Relaxed structures from a DFT study of interstitial Fe at the Lomer edge dislocation in Si (Fd-3m)

They can include metastable forms and reference structures, such as a clean host or a free molecule. Learned potentials proposed many of the starting structures, and made any amorphous part.

The defect in the dipole's cell (FeSi560, charge +1, net moment 3 μB), relaxed in r2SCAN:
561
Lattice="19.118 -19.3038 -1.9265 19.1181 19.3038 1.9234 0 0 15.3992" pbc="T T T"
Si 19.199 -17.25 -0.002
Si 21.215 -15.866 -0.002
Si 17.39 -15.842 -0.002
Si 15.896 -11.68 -0.002
Si 19.629 -11.74 -0.003
Si 23.469 -11.732 -0.003
Si 12.128 -11.556 -0.002
Si 25.448 -10.368 -0.002
Si 10.197 -10.291 -0.001
Si 14.053 -10.292 -0.002
Si 17.785 -10.318 -0.002
Si 21.552 -10.345 -0.003
Si 8.271 -6.471 0
Si 12.114 -6.469 -0.001
Si 15.827 -6.306 -0.002
Si 19.534 -6.193 -0.003
Si 23.4 -6.166 -0.003
Si 27.355 -6.036 -0.003
Si 31.276 -6.035 -0.002
Si 10.193 -5.236 0
Si 6.488 -5.022 0
Si 13.9 -5.018 -0.001
Si 17.584 -4.812 -0.002
Si 21.399 -4.804 -0.003
Si 25.294 -4.742 -0.003
Si 33.338 -4.74 -0.002
Si 29.316 -4.572 -0.003
Si 8.993 -1.245 -0.001
Si 11.373 -1.243 0
Si 5.408 -0.765 0
Si 14.92 -0.802 -0.003
Si 1.539 -0.71 -0.001
Si 18.836 -0.715 -0.003
Si 22.743 -0.678 -0.003
Si 35.905 -0.667 -0.004
Si 26.675 -0.549 -0.003
Si 31.965 -0.545 -0.003
Si 18.849 -18.593 1.923
Si 17.581 -14.487 1.922
Si 21.395 -14.496 1.922
Si 19.532 -13.107 1.922
Si 23.395 -13.134 1.922
Si 15.829 -12.992 1.923
Si 10.194 -9.01 1.923
Si 14.051 -9.008 1.923
Si 17.785 -8.982 1.922
Si 21.553 -8.955 1.922
Si 25.451 -8.933 1.922
Si 29.313 -8.925 1.923
Si 8.261 -7.746 1.925
Si 12.128 -7.744 1.924
Si 15.897 -7.62 1.923
Si 19.63 -7.56 1.923
Si 23.471 -7.568 1.922
Si 27.377 -7.482 1.923
Si 10.191 -3.991 1.924
Si 6.579 -3.722 1.926
Si 13.799 -3.72 1.925
Si 17.397 -3.454 1.92
Si 21.222 -3.435 1.923
Si 25.173 -3.346 1.922
Si 33.465 -3.343 1.922
Si 29.319 -3.111 1.923
Si 8.501 -2.477 1.926
Si 11.879 -2.473 1.925
Si 4.984 -2.097 1.925
Si 15.407 -2.1 1.934
Si 19.211 -2.043 1.926
Si 23.069 -2.025 1.925
Si 35.57 -2.02 1.922
Si 27.066 -1.896 1.923
Si 31.571 -1.895 1.922
Si 7.935 1.897 1.925
Si 12.442 1.902 1.928
Si 3.937 2.022 1.924
Si 16.418 2.029 1.924
Si 20.314 2.04 1.925
Si 24.109 2.095 1.922
Si 34.523 2.099 1.921
Si 27.628 2.476 1.921
Si 31.005 2.478 1.922
Si 10.186 3.115 1.925
Si 6.041 3.345 1.924
Si 14.332 3.359 1.922
Si 18.277 3.459 1.944
Si 22.121 3.453 1.917
Si 25.707 3.72 1.923
Si 32.926 3.723 1.921
Si 29.316 3.992 1.922
Si 8.256 7.485 1.924
Si 12.126 7.487 1.926
Si 16.031 7.574 1.925
Si 19.876 7.56 1.921
Si 23.611 7.62 1.923
Si 27.381 7.747 1.922
Si 10.191 8.93 1.925
Si 14.052 8.938 1.925
Si 17.953 8.955 1.923
Si 21.722 8.981 1.923
Si 25.457 9.009 1.923
Si 23.678 12.993 1.924
Si 16.111 13.136 1.924
Si 19.975 13.108 1.924
Si 18.111 14.497 1.924
Si 21.926 14.488 1.924
Si 19.199 -17.25 3.848
Si 21.215 -15.866 3.847
Si 17.391 -15.842 3.847
Si 15.896 -11.68 3.848
Si 19.629 -11.74 3.847
Si 23.47 -11.732 3.847
Si 12.128 -11.556 3.848
Si 25.449 -10.368 3.847
Si 10.197 -10.29 3.849
Si 14.053 -10.292 3.848
Si 17.785 -10.318 3.848
Si 21.552 -10.345 3.847
Si 8.27 -6.471 3.849
Si 12.113 -6.47 3.848
Si 15.827 -6.305 3.846
Si 19.534 -6.193 3.848
Si 23.401 -6.167 3.847
Si 27.354 -6.035 3.848
Si 31.277 -6.035 3.848
Si 10.192 -5.236 3.85
Si 17.585 -4.811 3.847
Si 21.401 -4.806 3.848
Si 25.294 -4.741 3.847
Si 33.338 -4.74 3.847
Si 29.316 -4.572 3.848
Si 8.998 -1.242 3.849
Si 5.408 -0.765 3.85
Si 14.976 -0.756 3.848
Si 1.539 -0.71 3.849
Si 22.726 -0.673 3.847
Si 35.905 -0.667 3.846
Si 26.668 -0.546 3.846
Si 31.964 -0.545 3.847
Si 7.541 0.547 3.85
Si 12.839 0.549 3.849
Si 3.601 0.669 3.849
Si 16.793 0.673 3.844
Si 20.657 0.694 3.845
Si 24.534 0.763 3.847
Si 34.098 0.766 3.846
Si 28.126 1.244 3.846
Si 30.507 1.244 3.847
Si 6.168 4.742 3.849
Si 21.931 4.807 3.845
Si 25.612 5.021 3.847
Si 33.02 5.024 3.846
Si 29.316 5.238 3.846
Si 8.229 6.038 3.849
Si 16.102 6.17 3.848
Si 19.985 6.194 3.846
Si 23.683 6.306 3.847
Si 27.396 6.473 3.847
Si 31.237 6.473 3.846
Si 17.954 10.346 3.849
Si 21.721 10.318 3.848
Si 25.454 10.293 3.848
Si 16.037 11.734 3.849
Si 19.877 11.74 3.849
Si 23.611 11.68 3.848
Si 12.13 11.822 3.85
Si 22.116 15.844 3.848
Si 18.292 15.867 3.848
Si 20.307 17.251 3.848
Si 6.487 -5.023 3.85
Si 13.899 -5.019 3.85
Si 11.38 -1.241 3.85
Si 18.841 -0.715 3.852
Si 10.19 4.575 3.85
Si 14.21 4.745 3.852
Si 18.112 4.816 3.872
Si 12.149 6.04 3.851
Si 14.056 10.372 3.85
Si 18.849 -18.593 5.773
Si 17.581 -14.486 5.772
Si 21.395 -14.496 5.772
Si 19.532 -13.107 5.772
Si 23.395 -13.135 5.772
Si 15.828 -12.992 5.773
Si 10.194 -9.01 5.773
Si 14.051 -9.007 5.772
Si 17.785 -8.981 5.772
Si 21.554 -8.955 5.772
Si 25.451 -8.933 5.772
Si 29.312 -8.925 5.772
Si 8.261 -7.746 5.774
Si 12.129 -7.743 5.774
Si 15.897 -7.618 5.772
Si 19.631 -7.561 5.772
Si 23.472 -7.569 5.772
Si 27.377 -7.482 5.772
Si 10.19 -3.99 5.774
Si 6.58 -3.721 5.775
Si 13.802 -3.715 5.772
Si 17.387 -3.458 5.773
Si 21.219 -3.437 5.772
Si 25.168 -3.344 5.772
Si 33.465 -3.343 5.772
Si 29.317 -3.11 5.772
Si 8.502 -2.476 5.774
Si 11.879 -2.474 5.775
Si 4.983 -2.098 5.775
Si 15.404 -2.092 5.772
Si 19.201 -2.056 5.775
Si 23.063 -2.024 5.773
Si 35.569 -2.02 5.771
Si 27.062 -1.895 5.772
Si 31.57 -1.894 5.772
Si 7.936 1.896 5.774
Si 12.444 1.897 5.775
Si 3.937 2.022 5.774
Si 16.447 2.019 5.773
Si 20.314 2.045 5.769
Si 24.11 2.094 5.772
Si 34.523 2.099 5.771
Si 27.629 2.477 5.771
Si 31.005 2.478 5.772
Si 10.189 3.112 5.774
Si 6.042 3.344 5.774
Si 14.341 3.342 5.774
Si 18.297 3.424 5.78
Si 22.124 3.454 5.772
Si 25.707 3.72 5.772
Si 32.927 3.723 5.771
Si 29.317 3.993 5.772
Si 8.257 7.485 5.774
Si 12.128 7.485 5.775
Si 16.036 7.57 5.776
Si 19.877 7.559 5.775
Si 23.611 7.619 5.773
Si 27.381 7.747 5.772
Si 10.193 8.929 5.775
Si 14.055 8.935 5.774
Si 17.955 8.955 5.774
Si 21.723 8.981 5.774
Si 25.457 9.008 5.773
Si 23.678 12.992 5.773
Si 16.111 13.136 5.774
Si 19.975 13.108 5.774
Si 18.111 14.497 5.773
Si 21.926 14.487 5.773
Si 19.2 -17.25 7.697
Si 21.215 -15.866 7.697
Si 17.391 -15.842 7.697
Si 15.896 -11.679 7.697
Si 19.629 -11.739 7.697
Si 23.47 -11.733 7.697
Si 12.129 -11.555 7.698
Si 25.449 -10.368 7.697
Si 10.197 -10.29 7.699
Si 14.054 -10.291 7.698
Si 17.785 -10.317 7.697
Si 21.552 -10.346 7.697
Si 8.27 -6.471 7.699
Si 12.114 -6.467 7.698
Si 15.825 -6.307 7.698
Si 19.533 -6.193 7.697
Si 23.4 -6.167 7.697
Si 27.354 -6.035 7.697
Si 31.276 -6.034 7.696
Si 10.192 -5.236 7.699
Si 6.487 -5.022 7.7
Si 13.9 -5.016 7.698
Si 17.581 -4.815 7.697
Si 21.399 -4.807 7.697
Si 25.292 -4.741 7.697
Si 33.338 -4.74 7.697
Si 29.315 -4.571 7.696
Si 8.998 -1.242 7.699
Si 11.38 -1.242 7.7
Si 5.408 -0.765 7.699
Si 14.973 -0.763 7.698
Si 1.54 -0.71 7.699
Si 18.85 -0.71 7.697
Si 22.728 -0.671 7.697
Si 35.905 -0.667 7.696
Si 26.67 -0.546 7.697
Si 31.964 -0.545 7.696
Si 7.542 0.547 7.699
Si 12.839 0.547 7.699
Si 3.602 0.669 7.699
Si 16.786 0.667 7.699
Si 20.666 0.705 7.698
Si 24.537 0.763 7.698
Si 34.098 0.766 7.696
Si 28.127 1.244 7.696
Si 30.508 1.245 7.697
Si 10.191 4.573 7.699
Si 6.169 4.742 7.698
Si 14.215 4.739 7.699
Si 18.109 4.805 7.699
Si 21.928 4.809 7.699
Si 25.611 5.021 7.697
Si 33.019 5.024 7.696
Si 29.316 5.238 7.696
Si 8.23 6.037 7.699
Si 12.153 6.036 7.699
Si 16.107 6.165 7.699
Si 19.978 6.189 7.699
Si 23.683 6.306 7.698
Si 27.396 6.473 7.697
Si 31.237 6.474 7.696
Si 17.955 10.346 7.699
Si 21.721 10.317 7.699
Si 25.454 10.293 7.697
Si 14.058 10.37 7.699
Si 16.037 11.734 7.699
Si 19.878 11.74 7.699
Si 23.611 11.68 7.699
Si 12.131 11.821 7.699
Si 22.116 15.843 7.698
Si 18.291 15.868 7.698
Si 20.307 17.251 7.698
Si 18.849 -18.593 9.623
Si 17.581 -14.486 9.622
Si 21.395 -14.496 9.622
Si 19.532 -13.107 9.622
Si 23.395 -13.134 9.622
Si 15.829 -12.992 9.622
Si 10.194 -9.01 9.623
Si 14.051 -9.007 9.623
Si 17.785 -8.981 9.622
Si 21.554 -8.955 9.621
Si 25.451 -8.934 9.621
Si 29.313 -8.925 9.621
Si 8.261 -7.746 9.624
Si 12.128 -7.744 9.623
Si 15.897 -7.619 9.624
Si 19.631 -7.561 9.622
Si 23.472 -7.569 9.621
Si 27.377 -7.483 9.621
Si 10.191 -3.99 9.624
Si 6.58 -3.721 9.624
Si 13.802 -3.715 9.624
Si 17.387 -3.458 9.621
Si 21.219 -3.437 9.621
Si 25.168 -3.344 9.621
Si 33.464 -3.343 9.622
Si 29.317 -3.111 9.622
Si 8.502 -2.476 9.624
Si 11.879 -2.474 9.624
Si 4.983 -2.097 9.624
Si 15.404 -2.092 9.624
Si 19.202 -2.056 9.62
Si 23.063 -2.023 9.622
Si 35.569 -2.02 9.621
Si 27.063 -1.895 9.622
Si 31.57 -1.894 9.621
Si 7.936 1.896 9.624
Si 12.444 1.897 9.623
Si 3.937 2.022 9.624
Si 16.447 2.019 9.624
Si 20.314 2.044 9.627
Si 24.111 2.094 9.623
Si 34.523 2.099 9.621
Si 27.629 2.477 9.621
Si 31.005 2.478 9.622
Si 10.189 3.113 9.624
Si 6.042 3.344 9.623
Si 14.341 3.342 9.625
Si 18.297 3.424 9.619
Si 22.125 3.454 9.626
Si 25.708 3.721 9.622
Si 32.927 3.723 9.621
Si 29.317 3.993 9.622
Si 8.257 7.485 9.623
Si 12.128 7.485 9.622
Si 16.036 7.57 9.622
Si 19.877 7.559 9.623
Si 23.612 7.619 9.623
Si 27.381 7.747 9.621
Si 10.192 8.929 9.623
Si 14.055 8.935 9.624
Si 17.955 8.955 9.624
Si 21.724 8.981 9.624
Si 25.457 9.009 9.623
Si 23.678 12.993 9.623
Si 16.111 13.136 9.624
Si 19.975 13.108 9.624
Si 18.111 14.497 9.623
Si 21.926 14.487 9.623
Si 19.199 -17.25 11.547
Si 21.215 -15.866 11.547
Si 17.39 -15.842 11.547
Si 15.896 -11.68 11.547
Si 19.629 -11.74 11.547
Si 23.469 -11.732 11.547
Si 12.128 -11.556 11.548
Si 25.448 -10.368 11.547
Si 10.197 -10.29 11.548
Si 14.053 -10.292 11.548
Si 17.785 -10.318 11.547
Si 21.552 -10.345 11.546
Si 8.271 -6.471 11.549
Si 12.113 -6.47 11.548
Si 15.827 -6.305 11.549
Si 19.534 -6.193 11.546
Si 23.401 -6.167 11.546
Si 27.355 -6.036 11.546
Si 31.277 -6.035 11.546
Si 10.193 -5.236 11.549
Si 6.487 -5.023 11.549
Si 13.899 -5.02 11.546
Si 17.585 -4.811 11.548
Si 21.401 -4.806 11.546
Si 25.294 -4.742 11.546
Si 33.338 -4.74 11.547
Si 29.316 -4.572 11.546
Si 8.998 -1.242 11.549
Si 11.38 -1.24 11.549
Si 5.408 -0.765 11.549
Si 14.976 -0.756 11.547
Si 1.539 -0.71 11.549
Si 18.842 -0.715 11.542
Si 22.727 -0.673 11.547
Si 35.905 -0.667 11.546
Si 26.669 -0.546 11.547
Si 31.965 -0.545 11.546
Si 7.541 0.547 11.549
Si 12.839 0.549 11.549
Si 3.602 0.669 11.549
Si 24.535 0.763 11.548
Si 34.098 0.766 11.546
Si 28.126 1.244 11.546
Si 30.508 1.244 11.547
Si 10.19 4.575 11.547
Si 6.168 4.742 11.548
Si 14.21 4.745 11.547
Si 18.111 4.817 11.525
Si 25.612 5.021 11.547
Si 33.02 5.024 11.546
Si 29.316 5.238 11.546
Si 8.229 6.038 11.548
Si 12.149 6.04 11.547
Si 23.683 6.306 11.549
Si 27.396 6.473 11.547
Si 31.237 6.474 11.546
Si 17.954 10.346 11.549
Si 21.721 10.318 11.549
Si 25.454 10.293 11.547
Si 14.056 10.371 11.547
Si 16.037 11.733 11.548
Si 19.877 11.74 11.549
Si 23.611 11.68 11.548
Si 12.13 11.822 11.547
Si 22.116 15.844 11.548
Si 18.291 15.868 11.548
Si 20.307 17.251 11.547
Si 16.794 0.673 11.555
Si 20.658 0.695 11.552
Si 21.931 4.806 11.552
Si 16.102 6.17 11.551
Si 19.986 6.194 11.553
Si 18.849 -18.593 13.472
Si 17.58 -14.487 13.472
Si 21.394 -14.496 13.472
Si 19.531 -13.107 13.472
Si 23.394 -13.134 13.472
Si 15.828 -12.992 13.472
Si 10.194 -9.01 13.473
Si 14.051 -9.008 13.473
Si 17.785 -8.982 13.472
Si 21.553 -8.955 13.471
Si 25.451 -8.933 13.472
Si 29.313 -8.925 13.472
Si 8.262 -7.746 13.474
Si 12.129 -7.744 13.474
Si 15.897 -7.619 13.473
Si 19.63 -7.56 13.471
Si 23.471 -7.568 13.472
Si 27.377 -7.483 13.471
Si 10.191 -3.991 13.474
Si 6.579 -3.722 13.474
Si 13.799 -3.72 13.471
Si 17.397 -3.454 13.474
Si 21.222 -3.435 13.47
Si 25.173 -3.346 13.471
Si 33.465 -3.343 13.472
Si 29.319 -3.111 13.471
Si 8.501 -2.477 13.472
Si 11.879 -2.473 13.473
Si 4.984 -2.097 13.474
Si 15.407 -2.1 13.462
Si 19.211 -2.043 13.469
Si 23.069 -2.026 13.47
Si 35.57 -2.02 13.471
Si 27.066 -1.897 13.471
Si 31.571 -1.895 13.471
Si 7.935 1.897 13.473
Si 12.442 1.902 13.471
Si 3.937 2.022 13.474
Si 16.42 2.028 13.475
Si 20.314 2.04 13.472
Si 24.11 2.095 13.473
Si 34.523 2.099 13.47
Si 27.629 2.476 13.471
Si 31.005 2.478 13.471
Si 10.186 3.115 13.473
Si 6.041 3.345 13.473
Si 14.333 3.359 13.477
Si 18.279 3.463 13.453
Si 22.122 3.452 13.481
Si 25.707 3.72 13.472
Si 32.927 3.723 13.471
Si 29.317 3.993 13.471
Si 8.256 7.485 13.473
Si 12.126 7.487 13.472
Si 16.031 7.574 13.474
Si 19.876 7.559 13.477
Si 23.611 7.62 13.473
Si 27.381 7.747 13.472
Si 10.191 8.93 13.473
Si 14.052 8.938 13.472
Si 17.953 8.955 13.475
Si 21.722 8.981 13.474
Si 25.457 9.009 13.473
Si 23.678 12.993 13.473
Si 16.111 13.136 13.473
Si 19.975 13.108 13.473
Si 18.111 14.497 13.473
Si 21.926 14.488 13.473
Si 7.541 0.548 15.399
Si 12.821 0.555 15.399
Si 16.714 0.623 15.401
Si 3.601 0.669 15.399
Si 20.672 0.705 15.399
Si 24.543 0.764 15.398
Si 34.098 0.766 15.396
Si 28.129 1.243 15.396
Si 30.51 1.245 15.396
Fe 18.439 2.107 15.393
Si 10.186 4.574 15.398
Si 6.167 4.742 15.398
Si 14.196 4.752 15.399
Si 18.079 4.83 15.399
Si 21.923 4.812 15.398
Si 25.609 5.021 15.397
Si 33.019 5.024 15.396
Si 29.314 5.238 15.396
Si 8.226 6.038 15.398
Si 12.141 6.043 15.398
Si 16.083 6.174 15.399
Si 19.972 6.185 15.399
Si 23.68 6.307 15.398
Si 27.393 6.472 15.397
Si 31.236 6.473 15.396
Si 17.954 10.347 15.399
Si 21.722 10.319 15.398
Si 25.455 10.294 15.397
Si 14.056 10.371 15.398
Si 16.036 11.734 15.398
Si 19.878 11.74 15.398
Si 23.611 11.681 15.398
Si 12.131 11.822 15.398
Si 22.116 15.844 15.398
Si 18.292 15.868 15.398
Si 20.307 17.251 15.397
